Relaxed crystal structures

SrCoPH (P4/nmm), relaxed in r2SCAN:
{"group": "P4/nmm", "origin": 2, "cell": {"a": 3.867, "c": 8.506}, "sites": [["Sr", "2c", 0.25, 0.25, 0.3295], ["Co", "2a", 0.75, 0.25, 0], ["P", "2c", 0.25, 0.25, 0.8738], ["H", "2b", 0.75, 0.25, 0.5]]}

SrCo2H6 (P4/mmm), relaxed in r2SCAN:
{"group": "P4/mmm", "cell": {"a": 3.509, "c": 6.662}, "sites": [["Sr", "1c", 0.5, 0.5, 0], ["Co", "2g", 0, 0, 0.2657], ["H", "1a", 0, 0, 0], ["H", "1b", 0, 0, 0.5], ["H", "4i", 0, 0.5, 0.2684]]}

SrCo2H6 (P-31m), relaxed in r2SCAN:
{"group": "P-31m", "cell": {"a": 4.494, "c": 4.688}, "sites": [["Sr", "1a", 0, 0, 0], ["Co", "2d", "1/3", "2/3", 0.5], ["H", "6k", 0.4343, 0, 0.295]]}

SrCo2H7 (Cmmm), relaxed in r2SCAN:
{"group": "Cmmm", "cell": {"a": 4.202, "b": 8.042, "c": 4.814}, "sites": [["Sr", "2a", 0, 0, 0], ["Co", "4j", 0, 0.3529, 0.5], ["H", "2d", 0, 0, 0.5], ["H", "4l", 0, 0.5, 0.2565], ["H", "8m", 0.25, 0.25, 0.2963]]}

SrCo2H6 (Fd-3m), relaxed in r2SCAN:
{"group": "Fd-3m", "origin": 2, "cell": {"a": 8.327}, "sites": [["Sr", "8b", 0.375, 0.375, 0.375], ["Co", "16c", 0, 0, 0], ["H", "48f", 0.3328, 0.125, 0.125]]}

SrCo2H6 (P63/mcm), relaxed in r2SCAN:
{"group": "P6_3/mcm", "cell": {"a": 4.493, "c": 9.373}, "sites": [["Sr", "2a", 0, 0, 0.25], ["Co", "4d", "1/3", "2/3", 0], ["H", "12k", 0.4329, 0, 0.1024]]}
